Relaxed surfaces of Hf3GaC2 (P-3m1)

Miller indices refer to the conventional cell with roughly a = 3.3 Å, c = 9.5 Å. A slab's termination, or an adsorbate's site, needn't be the most stable one. Unless it was free, the lattice is the bulk crystal's, which may come from another functional.

A (01-12) slab (10 C, 5 Ga and 15 Hf atoms), relaxed in r2SCAN:
30
Lattice="3.287 0 0 0 11.1476 0 0 0 25.4307" pbc="T T F"
Hf 1.643 6.572 7.548
C 0 8.007 7.708
Ga 0 4.184 7.807
C 0 0.156 7.951
Hf 1.643 9.676 7.98
Hf 1.643 1.636 8.173
Hf 0 7.882 10.015
Ga 1.643 5.423 10.093
C 1.643 9.421 10.193
Hf 0 11.084 10.331
C 1.643 1.619 10.377
Hf 0 3.107 10.578
Hf 1.643 9.373 12.47
C 0 10.916 12.637
Hf 1.643 1.454 12.715
Ga 0 7.028 12.715
C 0 3.139 12.794
Hf 1.643 4.682 12.961
Hf 0 10.948 14.852
C 1.643 1.288 15.054
Hf 0 2.972 15.099
C 1.643 4.634 15.237
Ga 1.643 8.632 15.338
Hf 0 6.174 15.416
Hf 1.643 1.271 17.258
C 0 2.751 17.48
Hf 1.643 4.379 17.451
Ga 0 9.872 17.623
C 0 6.049 17.723
Hf 1.643 7.484 17.882

A (0001) slab (4 C, 2 Ga and 6 Hf atoms), relaxed in r2SCAN with the first 5 atoms held:
12
Lattice="3.287 0 0 -1.6435 2.8466 0 0 0 31.9433" pbc="T T F"
Hf 0 0 12.292
C 0 1.898 13.674
Hf 1.643 0.949 14.859
Ga 0 0 17.084
Hf 0 1.898 19.309
Ga 0 0 7.539
Hf 0 1.898 9.723
C 1.643 0.949 10.919
C 1.643 0.949 20.486
Hf 0 0 21.863
C 0 1.898 23.27
Hf 1.643 0.949 24.417

A (01-18) slab (20 C, 10 Ga and 30 Hf atoms), relaxed in r2SCAN with the first 29 atoms held:
60
Lattice="3.287 0 0 0 24.7075 0 0 0 28.7763" pbc="T T F"
Hf 0 0 11.917
Ga 0 12.354 11.917
C 0 4.034 12.116
Hf 1.643 19.339 12.443
Hf 0 7.992 12.495
C 1.643 23.297 12.822
Hf 1.643 2.624 13.021
Ga 1.643 14.977 13.021
C 1.643 6.658 13.22
Hf 0 21.963 13.547
Hf 1.643 10.616 13.6
C 0 1.213 13.927
Hf 0 5.247 14.125
Ga 0 17.601 14.125
C 0 9.282 14.324
Hf 0 13.24 14.704
Hf 1.643 24.586 14.651
C 1.643 3.837 15.031
Hf 1.643 7.871 15.23
Ga 1.643 20.225 15.23
C 1.643 11.905 15.428
Hf 0 2.503 15.755
Hf 1.643 15.863 15.808
C 0 6.461 16.135
Hf 0 10.495 16.334
Ga 0 22.849 16.334
C 0 14.529 16.532
Hf 1.643 5.126 16.859
Hf 0 18.487 16.912
Ga 0 1.43 7.322
Ga 1.643 3.251 8.095
Hf 0 22.172 8.167
C 1.643 20.862 8.795
Hf 1.643 0.095 9.196
Ga 0 7.293 9.763
Hf 0 19.502 9.795
C 0 23.465 9.924
Hf 0 2.73 10.317
C 1.643 18.008 10.585
Ga 1.643 9.524 10.775
Hf 1.643 22.082 10.854
C 1.643 1.383 11.021
Hf 1.643 5.41 11.377
Hf 0 16.786 11.412
C 0 20.661 11.697
Ga 1.643 0.595 17.347
C 1.643 9.079 17.269
Hf 1.643 13.133 17.429
C 1.643 17.17 17.653
Hf 1.643 21.058 17.936
Hf 0 7.75 17.951
C 0 11.712 18.379
Hf 0 15.754 18.506
C 0 19.83 18.747
Hf 1.643 10.388 19.058
C 1.643 14.354 19.456
Hf 1.643 18.337 19.553
Hf 0 13.043 20.155
C 0 17.001 20.543
Hf 1.643 15.704 21.194

A (01-13) slab (20 C, 10 Ga and 30 Hf atoms), relaxed in r2SCAN:
60
Lattice="3.287 0 0 0 25.6737 0 0 0 25.6266" pbc="T T F"
Ga 0 3.621 7.589
Hf 1.643 1.323 8.291
C 0 25.491 8.327
Hf 0 13.742 8.38
C 1.643 12.307 8.519
C 0 22.185 8.61
Hf 1.643 23.887 8.621
Hf 1.643 20.737 8.701
Hf 0 10.675 8.936
Ga 1.643 5.154 9.138
C 1.643 9.02 9.082
Hf 0 7.543 9.273
Ga 0 18.363 9.381
Hf 1.643 15.883 10.304
C 1.643 1.654 10.494
Hf 0 3.168 10.453
C 0 14.353 10.476
Hf 0 25.669 10.71
Hf 1.643 12.699 10.859
Hf 0 22.443 10.908
C 1.643 24.001 10.857
C 0 11.044 11.121
Hf 1.643 9.509 11.356
Ga 1.643 20.032 11.366
Ga 0 7.322 11.979
Hf 0 17.886 12.322
Hf 1.643 5.118 12.509
C 1.643 16.372 12.459
C 0 3.57 12.615
Hf 1.643 1.894 12.813
Hf 0 14.731 12.813
C 0 0.217 13.012
Hf 1.643 24.343 13.118
C 1.643 13.09 13.167
Hf 0 11.575 13.304
Ga 0 22.139 13.648
Ga 1.643 9.429 14.261
Hf 1.643 19.952 14.271
C 0 18.417 14.506
Hf 0 7.018 14.719
C 1.643 5.46 14.77
Hf 1.643 16.762 14.768
Hf 0 3.793 14.916
C 1.643 2.133 15.132
Hf 0 0.619 15.173
C 0 15.108 15.151
Hf 1.643 13.579 15.322
Ga 0 11.098 16.246
Hf 0 21.918 16.354
C 1.643 20.442 16.544
Ga 1.643 24.307 16.489
Hf 0 18.786 16.69
Hf 1.643 8.724 16.926
Hf 1.643 5.575 17.006
C 0 7.276 17.016
C 1.643 17.155 17.107
Hf 0 15.719 17.247
Hf 1.643 2.464 17.335
C 0 3.97 17.3
Ga 0 0.166 18.038

A (01-13) slab (10 C, 5 Ga and 15 Hf atoms), relaxed in r2SCAN with the first 11 atoms held:
30
Lattice="3.287 0 0 -1.6435 12.8369 0 0 0 24.8548" pbc="T T F"
Ga 1.643 9.259 10.979
C 1.643 5.45 11.831
Hf 0 6.967 11.751
Hf 0 3.787 12.041
Hf 0 0.608 12.332
C 1.643 2.125 12.252
Ga 0 11.153 13.104
Hf 1.643 8.86 13.876
C 0 7.344 13.956
Hf 1.643 5.681 14.167
C 0 4.018 14.378
C 1.643 1.642 7.593
Hf 0 3.098 7.564
Hf 1.643 12.823 7.925
C 0 11.151 7.997
Hf 1.643 9.691 8.221
Ga 0 7.311 8.634
Hf 1.644 5.058 9.629
C 0 3.535 9.701
Hf 1.643 1.871 9.954
C 0 0.224 10.133
Hf 0 11.526 10.264
Hf 1.643 2.512 14.42
Ga 0 0.374 15.613
Hf 0.001 10.754 15.903
C 1.644 9.293 16.107
Hf 0 7.555 16.193
C 1.644 5.938 16.527
Hf 0 4.433 16.576
Ga 1.644 2.062 17.22

A (01-14) slab (12 C, 6 Ga and 18 Hf atoms), relaxed in r2SCAN:
36
Lattice="3.287 0 0 0 14.8831 0 0 0 25.6492" pbc="T T F"
Hf 0 2.897 7.628
C 1.643 1.479 7.906
Ga 0 7.401 8.303
Hf 0 14.782 8.486
C 1.643 13.141 8.794
Hf 0 11.701 9.174
Hf 1.643 5.217 9.316
Ga 1.643 9.28 9.592
C 0 3.703 9.654
Hf 1.643 2.096 10.208
C 0 0.487 10.635
Hf 1.643 13.869 10.991
Hf 0 7.425 11.16
C 1.643 5.917 11.435
Hf 0 4.328 11.92
Ga 0 11.736 11.883
C 1.643 2.721 12.426
Hf 0 1.228 12.802
Hf 1.643 9.661 12.847
C 0 8.169 13.223
Hf 1.643 6.561 13.73
Ga 1.643 14.036 13.767
C 0 4.972 14.215
Hf 1.643 3.464 14.489
Hf 0 11.903 14.659
C 1.643 10.402 15.014
Hf 0 8.793 15.441
C 1.643 7.186 15.995
Ga 0 1.609 16.057
Hf 0 5.673 16.333
Hf 1.643 14.072 16.475
C 0 12.631 16.855
Hf 1.643 10.99 17.163
Ga 1.643 3.488 17.346
C 0 9.41 17.743
Hf 1.643 7.992 18.021

A (01-18) slab (20 C, 10 Ga and 30 Hf atoms), relaxed in r2SCAN with the first 35 atoms held:
60
Lattice="3.287 0 0 0 24.7075 0 0 0 29.8805" pbc="T T F"
Hf 0 0 11.917
Ga 0 12.354 11.917
C 0 4.034 12.116
Hf 1.643 19.339 12.443
Hf 0 7.992 12.495
C 1.643 23.297 12.822
Hf 1.643 2.624 13.021
Ga 1.643 14.977 13.021
C 1.643 6.658 13.22
Hf 0 21.963 13.547
Hf 1.643 10.616 13.6
C 0 1.213 13.927
Hf 0 5.247 14.125
Ga 0 17.601 14.125
C 0 9.282 14.324
Hf 0 13.24 14.704
Hf 1.643 24.586 14.651
C 1.643 3.837 15.031
Hf 1.643 7.871 15.23
Ga 1.643 20.225 15.23
C 1.643 11.905 15.428
Hf 0 2.503 15.755
Hf 1.643 15.863 15.808
C 0 6.461 16.135
Hf 0 10.495 16.334
Ga 0 22.849 16.334
C 0 14.529 16.532
Hf 1.643 5.126 16.859
Hf 0 18.487 16.912
C 1.643 9.084 17.239
Ga 1.643 0.765 17.438
Hf 1.643 13.119 17.438
C 1.643 17.153 17.637
Hf 0 7.75 17.964
Hf 1.643 21.111 18.017
Ga 0 1.694 7.477
Ga 1.643 3.571 8.274
Hf 1.643 0.067 9.207
Ga 0 7.32 9.74
C 0 23.44 9.915
Hf 0 2.708 10.351
Ga 1.643 9.493 10.757
Hf 1.643 22.14 10.891
C 1.643 1.375 11.039
Hf 1.643 5.398 11.353
C 0 20.603 11.702
C 0 11.706 18.364
Hf 0 15.754 18.534
C 0 19.785 18.758
Hf 1.643 10.379 19.048
Hf 0 23.656 19.033
C 1.643 14.332 19.484
Hf 1.643 18.373 19.61
C 1.643 22.437 19.861
Hf 0 13.003 20.161
C 0 16.97 20.56
Hf 0 20.951 20.659
Hf 1.643 15.663 21.261
C 1.643 19.611 21.647
Hf 0 18.316 22.301

A (01-17) slab (18 C, 9 Ga and 27 Hf atoms), relaxed in r2SCAN with the first 23 atoms held:
54
Lattice="3.287 0 0 -1.6435 22.1114 0 0 0 28.2125" pbc="T T F"
Hf 0 0 11.819
Hf 0 16.723 12.075
C 0 4.019 12.219
Ga 0 12.338 12.435
C 0 20.657 12.652
Hf 0 7.953 12.795
Hf 1.643 2.565 13.052
Hf 1.643 19.288 13.309
C 1.643 6.585 13.452
Ga 1.643 14.904 13.669
C 0 1.111 13.886
Hf 1.643 10.519 14.029
Hf 0 5.131 14.286
Hf 0 21.854 14.543
C 0 9.15 14.686
Ga 0 17.469 14.903
C 1.643 3.677 15.12
Hf 0 13.084 15.263
Hf 1.643 7.696 15.52
Hf 0 2.308 15.777
C 1.643 11.715 15.92
Ga 1.643 20.034 16.137
C 0 6.242 16.354
Ga 0 1.535 7.238
Hf 1.643 19.776 7.949
Ga 1.643 3.314 8.088
C 0 18.433 8.507
Hf 1.643 0.216 9.111
Hf 1.643 17.024 9.437
Ga 0 6.964 9.825
C 1.643 20.965 9.778
C 0 15.497 10.149
Hf 0 2.815 10.338
Hf 0 19.541 10.628
Ga 1.643 8.779 10.697
Hf 1.644 14.24 10.929
C 1.643 1.432 10.983
C 1.643 18.083 11.398
Hf 1.643 5.415 11.568
Hf 1.644 15.65 16.424
Hf 0 10.28 16.746
Hf 1.644 4.886 16.987
C 0 14.304 17.142
Ga 1.642 0.313 17.264
C 1.643 8.807 17.631
Hf 0 18.17 17.632
Hf 1.644 12.849 17.937
Hf 0 7.448 18.23
C 1.644 16.899 18.349
C 0 11.406 18.823
Hf 0 15.374 19.085
Hf 1.644 10.069 19.46
C 1.644 14.004 20.02
Hf 0 12.677 20.619

A (01-17) slab (28 C, 14 Ga and 42 Hf atoms), relaxed in r2SCAN with the first 23 atoms held:
84
Lattice="3.287 0 0 -1.6435 22.1114 0 0 0 34.3818" pbc="T T F"
Ga 0 17.469 14.903
C 1.643 3.677 15.12
Hf 0 13.084 15.263
Hf 1.643 7.696 15.52
Hf 0 2.308 15.777
C 1.643 11.715 15.92
Ga 1.643 20.034 16.137
C 0 6.242 16.354
Hf 1.643 15.649 16.497
Hf 0 10.261 16.754
Hf 1.643 4.873 17.011
C 0 14.28 17.154
Ga 1.643 0.488 17.371
C 1.643 8.807 17.588
Hf 0 18.215 17.731
Hf 1.643 12.826 17.988
Hf 0 7.438 18.245
C 1.643 16.846 18.388
Ga 0 3.053 18.605
C 0 11.372 18.822
Hf 1.643 20.78 18.965
Hf 0 15.392 19.222
Hf 1.643 10.004 19.479
Ga 0 1.535 7.285
Hf 1.643 19.691 7.999
Ga 1.644 3.323 8.111
C 0 18.362 8.583
Hf 1.643 0.165 9.124
Hf 1.643 16.957 9.532
C 1.643 20.913 9.805
Ga 0.001 7.473 10.073
Hf 0 2.767 10.327
C 0 15.45 10.254
Hf 0 19.5 10.681
C 1.643 1.4 10.991
Hf 1.643 14.182 11.021
Ga 1.645 9.538 11.163
Hf 1.643 5.46 11.52
C 1.643 18.046 11.469
Hf 1.643 22.078 11.84
C 0 4.054 12.139
Ga 0 12.035 12.129
Hf 0 16.694 12.19
C 0 20.642 12.692
Hf 0 7.968 12.867
Hf 1.643 2.577 13.042
Hf 1.643 19.283 13.364
C 1.643 6.57 13.463
Ga 1.643 14.894 13.73
C 0 1.122 13.883
Hf 1.643 10.523 14.02
Hf 0 5.129 14.271
Hf 0 21.864 14.552
C 0 9.151 14.712
C 0 19.412 19.629
Ga 1.644 5.582 19.759
C 1.643 13.951 20.051
Hf 1.644 1.233 20.187
Hf 1.643 17.954 20.461
Hf 0 12.556 20.673
C 1.644 21.987 20.853
Ga 0 8.205 20.961
C 0 16.506 21.341
Hf 0 3.812 21.359
Hf 0 20.55 21.689
C 1.644 2.462 22.046
Hf 1.643 15.092 21.965
Hf 1.644 6.424 22.467
C 1.644 19.085 22.555
Ga 1.643 11.243 22.684
Hf 0 1.037 22.899
C 0 5.092 23.218
Hf 0 17.742 23.179
Ga -0.001 13.299 23.498
Hf 0.001 9.001 23.604
C 0 21.689 23.799
Hf 1.644 3.643 24.038
C 1.644 7.723 24.363
Hf 1.644 20.329 24.415
C 0 2.211 24.953
Hf 0 6.219 25.13
Hf 1.644 0.881 25.611
C 1.644 4.845 26.089
Hf 0 3.532 26.716

A (01-15) slab (14 C, 7 Ga and 21 Hf atoms), relaxed in r2SCAN with the first 15 atoms held:
42
Lattice="3.287 0 0 -1.6435 17.1591 0 0 0 26.6784" pbc="T T F"
Hf 0 16.512 11.229
Hf 0 4.722 11.749
Hf 1.643 10.091 12.27
C 1.643 3.164 12.365
Ga 1.643 14.483 12.544
C 0 8.642 12.723
Hf 0 1.714 12.819
Hf 1.643 7.084 13.339
Hf 0 12.453 13.86
C 0 5.525 13.955
Ga 0 16.844 14.134
C 1.643 11.004 14.313
Hf 1.643 4.076 14.408
Hf 0 9.445 14.929
Hf 1.643 14.814 15.45
Hf 0 2.886 7.561
C 1.643 1.491 7.96
Hf 1.643 17.141 8.676
Hf 1.643 5.307 9.088
C 0 15.518 9.188
Ga 1.643 9.797 9.438
C 0 3.898 9.525
Hf 1.643 14.15 9.767
Hf 1.643 2.335 10.194
Ga 0 11.819 10.56
Hf 0 7.764 10.67
C 0 0.79 10.761
C 1.644 6.281 11.072
C 1.644 7.912 15.544
Hf 0 6.447 15.935
C 0 13.359 15.922
Ga 0 2.232 16.035
Hf 1.643 11.797 16.488
Hf 0 17.127 16.933
C 0 10.231 17.172
Ga 1.644 4.658 17.403
C 1.643 15.759 17.517
Hf 1.643 8.763 17.607
Hf 0 14.15 18.005
C 1.643 12.623 18.722
Ga 0.001 6.52 18.772
Hf 0 11.233 19.119

A (01-16) slab (16 C, 8 Ga and 24 Hf atoms), relaxed in r2SCAN with the first 22 atoms held:
48
Lattice="3.287 0 0 0 19.585 0 0 0 27.4542" pbc="T T F"
Hf 1.643 14.191 11.596
Hf 0 0 11.679
Ga 1.643 9.792 11.679
Hf 1.643 5.394 11.762
C 0 3.986 12.331
C 1.643 18.081 12.42
Hf 0 16.674 12.989
Hf 1.643 2.482 13.072
Ga 0 12.275 13.072
Hf 0 7.876 13.155
C 1.643 6.469 13.725
C 0 0.979 13.813
Hf 1.643 19.156 14.382
Hf 0 4.965 14.465
Hf 1.643 10.359 14.548
Ga 1.643 14.757 14.465
C 0 8.951 15.118
C 1.643 3.461 15.206
Hf 0 2.054 15.775
Hf 1.643 7.447 15.858
Hf 0 12.841 15.941
Ga 0 17.24 15.858
Ga 0 1.937 7.272
Hf 0 17.483 7.667
C 1.643 16.111 8.143
Ga 1.643 3.658 8.247
Hf 1.643 0.397 8.983
Hf 0 14.65 8.984
C 1.643 13.073 9.603
C 0 18.573 9.557
Hf 0 11.764 10.281
Hf 1.643 17.093 10.327
Hf 0 2.886 10.394
Ga 0 7.509 10.393
C 1.643 1.471 10.942
C 0 15.587 11.004
C 1.643 11.447 16.528
C 0 5.935 16.634
Ga 1.643 0.01 17.146
Hf 1.643 4.536 17.152
Hf 0 9.942 17.217
Hf 1.643 15.273 17.244
C 0 13.965 17.918
C 1.643 8.436 18.008
Hf 1.643 12.39 18.547
Hf 0 7.056 18.557
C 0 10.949 19.382
Hf 1.643 9.589 19.883

A (01-17) slab (18 C, 9 Ga and 27 Hf atoms), relaxed in r2SCAN with the first 29 atoms held:
54
Lattice="3.287 0 0 -1.6435 22.1114 0 0 0 29.4463" pbc="T T F"
C 0 9.15 11.858
Ga 0 17.469 12.075
C 1.643 3.677 12.292
Hf 0 13.084 12.435
Hf 1.643 7.696 12.692
Hf 0 2.308 12.949
C 1.643 11.715 13.092
Ga 1.643 20.034 13.309
C 0 6.242 13.526
Hf 1.643 15.649 13.669
Hf 0 10.261 13.926
Hf 1.643 4.873 14.183
C 0 14.28 14.326
Ga 1.643 0.488 14.543
C 1.643 8.807 14.76
Hf 0 18.215 14.903
Hf 1.643 12.826 15.16
Hf 0 7.438 15.417
C 1.643 16.846 15.56
Ga 0 3.053 15.777
C 0 11.372 15.994
Hf 1.643 20.78 16.137
Hf 0 15.392 16.394
Hf 1.643 10.004 16.651
C 0 19.411 16.794
Ga 1.643 5.619 17.011
C 1.643 13.938 17.228
Hf 1.643 1.234 17.371
Hf 1.643 17.957 17.628
Hf 0 2.728 7.591
C 1.643 1.407 8.187
Hf 1.643 5.337 8.752
Hf 0 0.025 9.124
C 0 3.995 9.388
C 0 20.625 9.848
Hf 0 7.945 9.986
Hf 1.643 2.548 10.274
C 1.643 6.583 10.589
Hf 1.643 19.363 10.597
C 0 1.095 11.069
Hf 1.643 10.512 11.221
Hf 0 5.117 11.468
Hf 0 21.856 11.785
Hf 0 12.54 17.921
C 1.643 22.047 18.047
Ga 0 8.391 18.297
C 0 16.539 18.436
Hf 0 20.47 18.781
Hf 1.643 15.173 19.058
Ga 1.643 10.53 19.435
C 1.643 19.125 19.69
Hf 0 17.754 20.332
Ga 0 14.213 21.094
Ga 1.643 16.048 21.98

A (01-16) slab (16 C, 8 Ga and 24 Hf atoms), relaxed in r2SCAN with the first 21 atoms held:
48
Lattice="3.287 0 0 0 19.585 0 0 0 28.8472" pbc="T T F"
Hf 1.643 5.394 11.762
C 0 3.986 12.331
C 1.643 18.081 12.42
Hf 0 16.674 12.989
Hf 1.643 2.482 13.072
Ga 0 12.275 13.072
Hf 0 7.876 13.155
C 1.643 6.469 13.725
C 0 0.979 13.813
Hf 1.643 19.156 14.382
Hf 0 4.965 14.465
Hf 1.643 10.359 14.548
Ga 1.643 14.757 14.465
C 0 8.951 15.118
C 1.643 3.461 15.206
Hf 0 2.054 15.775
Hf 1.643 7.447 15.858
Hf 0 12.841 15.941
Ga 0 17.24 15.858
C 1.643 11.434 16.511
C 0 5.944 16.599
Ga 0 2.188 7.462
Ga 1.643 3.96 8.47
Hf 1.643 0.376 9.003
C 0 18.558 9.552
Ga 0 7.485 10.344
Hf 0 2.86 10.431
Hf 1.643 17.157 10.373
C 1.643 1.462 10.969
C 0 15.557 11.016
Ga 1.643 9.539 11.578
Hf 1.643 14.252 11.671
Hf 0 19.582 11.702
Hf 1.643 4.532 17.144
Hf 0 9.946 17.244
Hf 1.643 15.336 17.261
Ga 1.643 0.311 17.472
C 0 13.939 17.893
C 1.643 8.423 18.034
Hf 0 7.022 18.549
Hf 1.643 12.44 18.596
Hf 0 17.757 18.595
C 1.643 16.447 19.267
C 0 10.94 19.389
Hf 1.643 9.565 19.941
Hf 0 14.893 19.897
C 1.643 13.454 20.745
Hf 0 12.097 21.261

A (01-15) slab (14 C, 7 Ga and 21 Hf atoms), relaxed in r2SCAN with the first 18 atoms held:
42
Lattice="3.287 0 0 -1.6435 17.1591 0 0 0 27.994" pbc="T T F"
Hf 0 4.722 11.749
Hf 1.643 10.091 12.27
C 1.643 3.164 12.365
Ga 1.643 14.483 12.544
C 0 8.642 12.723
Hf 0 1.714 12.819
Hf 1.643 7.084 13.339
Hf 0 12.453 13.86
C 0 5.525 13.955
Ga 0 16.844 14.134
C 1.643 11.004 14.313
Hf 1.643 4.076 14.408
Hf 0 9.445 14.929
Hf 1.643 14.814 15.45
C 1.643 7.886 15.545
Ga 0 2.046 15.724
C 0 13.365 15.903
Hf 0 6.437 15.998
Hf 0 2.89 7.577
C 1.643 1.501 7.979
Hf 1.643 17.151 8.709
Hf 1.643 5.321 9.091
C 0 15.554 9.21
C 0 3.901 9.532
Hf 1.643 14.193 9.782
Hf 1.643 2.336 10.206
Hf 0 7.752 10.695
Ga 0 11.966 10.722
C 0 0.781 10.784
C 1.643 6.298 11.088
Hf 0 16.498 11.3
Hf 1.643 11.81 16.495
Hf 0 17.14 16.97
C 0 10.292 17.11
Ga 1.643 4.14 17.204
Hf 1.643 8.855 17.53
C 1.643 15.778 17.499
Hf 0 14.123 18.018
C 1.643 12.662 18.722
Hf 0 11.218 19.156
Ga 0 7.587 19.391
Ga 1.643 9.28 20.538

A (01-11) slab (20 C, 10 Ga and 30 Hf atoms), relaxed in r2SCAN:
60
Lattice="3.287 0 0 0 19.996 0 0 0 28.6439" pbc="T T F"
Hf 1.643 7.229 7.783
Ga 0 4.963 7.975
Hf 0 16.875 8.057
C 0 8.577 8.247
C 1.643 18.197 8.424
Hf 1.643 10.062 8.969
Hf 0 19.797 9.065
C 1.643 1.364 9.381
C 0 11.629 9.377
Hf 0 2.786 9.844
Hf 1.643 13.01 9.924
Ga 1.643 5.295 10.075
Ga 0 15.308 10.22
Hf 0 7.79 10.441
Hf 1.643 17.639 10.709
C 1.643 9.253 11.035
C 0 19.121 11.173
Hf 0 10.83 11.603
Hf 1.643 0.72 11.659
C 0 2.356 12.066
C 1.643 12.444 12.101
Hf 1.643 3.774 12.573
Hf 0 13.845 12.696
Ga 0 6.226 12.899
Hf 1.643 8.632 13.18
Ga 1.643 16.227 13.171
Hf 0 18.593 13.357
C 0 10.035 13.784
C 1.643 0.016 13.876
Hf 0 1.621 14.322
Hf 1.643 11.619 14.322
C 1.643 3.226 14.768
C 0 13.203 14.86
Hf 0 4.645 15.287
Ga 1.643 7.011 15.473
Hf 1.643 14.606 15.464
Ga 0 17.012 15.745
Hf 0 9.393 15.948
Hf 1.643 19.464 16.071
C 1.643 10.794 16.543
C 0 0.885 16.578
Hf 1.643 2.522 16.985
Hf 0 12.407 17.041
C 0 4.117 17.471
C 1.643 13.985 17.609
Hf 1.643 5.599 17.935
Hf 0 15.448 18.203
Ga 0 7.93 18.424
Ga 1.643 17.943 18.569
Hf 1.643 10.227 18.72
Hf 0 0.456 18.8
C 1.643 1.878 19.262
C 0 11.609 19.267
Hf 0 3.44 19.579
Hf 1.643 13.175 19.675
C 1.643 5.041 20.22
C 0 14.66 20.397
Hf 0 6.363 20.586
Ga 0 18.275 20.669
Hf 1.643 16.009 20.86
